Relaxed structures from a DFT study of EtOH adsorbed on bare InP(110)

They can include metastable forms and reference structures, such as a clean host or a free molecule. Learned potentials proposed many of the starting structures, and made any amorphous part.

A slab (C2H6In30OP30), relaxed in r2SCAN+rVV10 with the first 24 atoms held:
69
Lattice="12.4857 0 0 0 11.7716 0 0 0 30" pbc="T T F"
P 2.082 1.655 5
P 6.243 1.657 5.001
P 10.404 1.655 5
P 2.081 7.543 5.002
P 6.243 7.545 5.001
P 10.405 7.543 5.002
In 0 0.414 5.651
In 4.163 0.413 5.651
In 8.323 0.413 5.651
In 0 6.3 5.651
In 4.162 6.301 5.651
In 8.323 6.301 5.651
In 2.083 2.927 7.23
In 6.243 2.928 7.231
In 10.403 2.927 7.23
In 2.08 8.813 7.234
In 6.243 8.815 7.232
In 10.406 8.813 7.234
P 0 4.403 7.308
P 4.162 4.407 7.311
P 8.323 4.407 7.311
P 0 10.293 7.313
P 4.161 10.292 7.313
P 8.325 10.292 7.313
In 0.002 0.017 9.39
In 4.168 0.026 9.383
In 8.327 0.016 9.392
P 2.081 1.516 9.392
P 6.25 1.517 9.393
P 10.409 1.518 9.397
In 4.169 5.886 9.392
In 8.318 5.885 9.396
In 12.475 5.885 9.39
P 2.077 7.372 9.374
P 6.244 7.39 9.389
P 10.399 7.389 9.392
P 4.166 10.301 11.429
P 0.012 4.42 11.485
P 4.165 4.391 11.469
P 8.308 4.395 11.478
In 2.096 8.827 11.487
In 6.238 8.823 11.536
In 10.406 8.825 11.537
P 0.005 10.296 11.47
P 8.323 10.296 11.47
In 2.084 2.911 11.567
In 6.23 2.887 11.586
In 10.406 2.942 11.558
In 8.3 0.411 13.145
In 12.474 0.426 13.13
In 0.003 6.33 13.128
In 4.205 6.29 13.107
In 8.339 6.301 13.12
In 4.12 0.254 13.283
P 2.125 7.557 13.734
P 6.204 1.609 13.8
P 2.067 1.653 13.782
P 10.388 1.654 13.78
P 6.262 7.552 13.777
P 10.41 7.563 13.782
H 3.358 9.587 14.495
O 3.82 10.367 14.867
H 2.239 11.03 16.048
C 3.256 10.645 16.174
H 4.162 0.823 16.324
H 3.211 9.7 16.718
C 4.138 11.648 16.868
H 5.157 11.27 16.957
H 3.751 0.077 17.867

A slab (C2H6In30OP30), relaxed in r2SCAN+rVV10 with the first 24 atoms held:
69
Lattice="12.4857 0 0 0 11.7716 0 0 0 30" pbc="T T F"
P 2.082 1.655 5
P 6.243 1.657 5.001
P 10.404 1.655 5
P 2.081 7.543 5.002
P 6.243 7.545 5.001
P 10.405 7.543 5.002
In 0 0.414 5.651
In 4.163 0.413 5.651
In 8.323 0.413 5.651
In 0 6.3 5.651
In 4.162 6.301 5.651
In 8.323 6.301 5.651
In 2.083 2.927 7.23
In 6.243 2.928 7.231
In 10.403 2.927 7.23
In 2.08 8.813 7.234
In 6.243 8.815 7.232
In 10.406 8.813 7.234
P 0 4.403 7.308
P 4.162 4.407 7.311
P 8.323 4.407 7.311
P 0 10.293 7.313
P 4.161 10.292 7.313
P 8.325 10.292 7.313
In 0.002 0.013 9.392
In 4.166 0.023 9.386
In 8.328 0.014 9.393
P 2.079 1.513 9.388
P 6.249 1.514 9.393
P 10.409 1.517 9.396
In 4.167 5.889 9.388
In 8.32 5.887 9.395
In 12.476 5.89 9.389
P 2.078 7.378 9.38
P 6.243 7.39 9.388
P 10.399 7.391 9.393
P 4.164 10.309 11.442
P 0.01 4.424 11.482
P 4.163 4.382 11.456
P 8.31 4.392 11.474
In 2.099 8.829 11.502
In 6.233 8.826 11.529
In 10.409 8.825 11.539
P 0.006 10.296 11.475
P 8.323 10.294 11.473
In 2.076 2.909 11.559
In 6.232 2.886 11.585
In 10.409 2.94 11.557
In -0.001 0.426 13.138
In 8.309 0.415 13.141
In 0.011 6.328 13.133
In 4.187 6.275 13.095
In 8.349 6.295 13.116
In 4.121 0.278 13.287
P 2.128 7.557 13.749
P 6.215 1.614 13.804
P 2.07 1.666 13.779
P 10.394 1.656 13.78
P 6.255 7.528 13.756
P 10.412 7.562 13.783
H 3.528 9.645 14.698
O 3.89 10.506 14.983
H 5.847 9.964 15.442
C 4.942 10.294 15.961
H 5.12 11.277 16.398
H 4.332 8.313 16.522
C 4.51 9.283 16.991
H 3.599 9.603 17.497
H 5.298 9.154 17.734

A slab (C2H6In30OP30), relaxed in r2SCAN+rVV10 with the first 24 atoms held:
69
Lattice="12.4857 0 0 0 11.7716 0 0 0 30" pbc="T T F"
P 2.082 1.655 5
P 6.243 1.657 5.001
P 10.404 1.655 5
P 2.081 7.543 5.002
P 6.243 7.545 5.001
P 10.405 7.543 5.002
In 0 0.414 5.651
In 4.163 0.413 5.651
In 8.323 0.413 5.651
In 0 6.3 5.651
In 4.162 6.301 5.651
In 8.323 6.301 5.651
In 2.083 2.927 7.23
In 6.243 2.928 7.231
In 10.403 2.927 7.23
In 2.08 8.813 7.234
In 6.243 8.815 7.232
In 10.406 8.813 7.234
P 0 4.403 7.308
P 4.162 4.407 7.311
P 8.323 4.407 7.311
P 0 10.293 7.313
P 4.161 10.292 7.313
P 8.325 10.292 7.313
In 4.161 0.017 9.39
In 8.322 0.016 9.393
In 12.481 0.029 9.38
P 2.083 1.518 9.392
P 6.24 1.518 9.397
P 10.399 1.519 9.395
In 4.174 5.889 9.393
In 8.329 5.885 9.396
In 12.48 5.884 9.389
P 2.084 7.372 9.375
P 6.25 7.391 9.391
P 10.405 7.388 9.39
P 12.483 10.3 11.423
P 0 4.392 11.469
P 4.153 4.421 11.486
P 8.34 4.394 11.478
In 2.067 8.828 11.488
In 6.243 8.825 11.537
In 10.411 8.822 11.537
P 4.159 10.296 11.469
P 8.326 10.296 11.472
In 2.082 2.912 11.568
In 6.243 2.94 11.559
In 10.42 2.89 11.589
In 4.172 0.425 13.13
In 8.35 0.412 13.146
In 4.16 6.33 13.13
In 8.31 6.299 13.119
In 12.447 6.291 13.108
In 0.039 0.261 13.266
P 2.04 7.561 13.737
P 10.445 1.61 13.804
P 2.093 1.651 13.783
P 6.26 1.652 13.78
P 10.387 7.549 13.777
P 6.24 7.563 13.782
H 0.734 9.59 14.546
O 0.257 10.386 14.859
C 0.681 10.676 16.213
H 1.755 10.888 16.213
H 0.153 11.591 16.485
H 0.859 8.623 16.829
H 11.747 9.335 17.111
C 0.333 9.531 17.131
H 0.629 9.77 18.154

A slab (C2H6In30OP30), relaxed in r2SCAN+rVV10 with the first 24 atoms held:
69
Lattice="12.4857 0 0 0 11.7716 0 0 0 30" pbc="T T F"
P 2.082 1.655 5
P 6.243 1.657 5.001
P 10.404 1.655 5
P 2.081 7.543 5.002
P 6.243 7.545 5.001
P 10.405 7.543 5.002
In 0 0.414 5.651
In 4.163 0.413 5.651
In 8.323 0.413 5.651
In 0 6.3 5.651
In 4.162 6.301 5.651
In 8.323 6.301 5.651
In 2.083 2.927 7.23
In 6.243 2.928 7.231
In 10.403 2.927 7.23
In 2.08 8.813 7.234
In 6.243 8.815 7.232
In 10.406 8.813 7.234
P 0 4.403 7.308
P 4.162 4.407 7.311
P 8.323 4.407 7.311
P 0 10.293 7.313
P 4.161 10.292 7.313
P 8.325 10.292 7.313
In 0.003 0.017 9.391
In 4.167 0.031 9.376
In 8.327 0.016 9.393
P 2.08 1.519 9.392
P 6.25 1.519 9.396
P 10.409 1.518 9.397
In 4.171 5.887 9.392
In 8.318 5.885 9.397
In 12.476 5.886 9.39
P 2.078 7.372 9.375
P 6.245 7.391 9.392
P 10.399 7.388 9.392
P 4.164 10.302 11.414
P 0.013 4.421 11.486
P 4.166 4.392 11.471
P 8.311 4.392 11.479
In 2.097 8.828 11.488
In 6.236 8.826 11.539
In 10.407 8.823 11.537
P 0.005 10.295 11.47
P 8.324 10.295 11.471
In 2.084 2.913 11.569
In 6.231 2.888 11.591
In 10.409 2.939 11.559
In 8.306 0.41 13.145
In 12.483 0.422 13.134
In 0.006 6.33 13.131
In 4.206 6.292 13.109
In 8.342 6.298 13.12
In 4.13 0.256 13.264
P 2.127 7.56 13.739
P 2.078 1.648 13.78
P 6.209 1.605 13.806
P 10.395 1.651 13.781
P 6.266 7.549 13.778
P 10.412 7.563 13.783
H 3.384 9.58 14.557
O 3.978 10.322 14.792
C 4.101 10.412 16.23
H 4.832 11.204 16.4
H 2.377 11.669 16.524
H 4.527 9.471 16.585
H 2.05 9.931 16.675
C 2.776 10.72 16.885
H 2.901 10.786 17.967
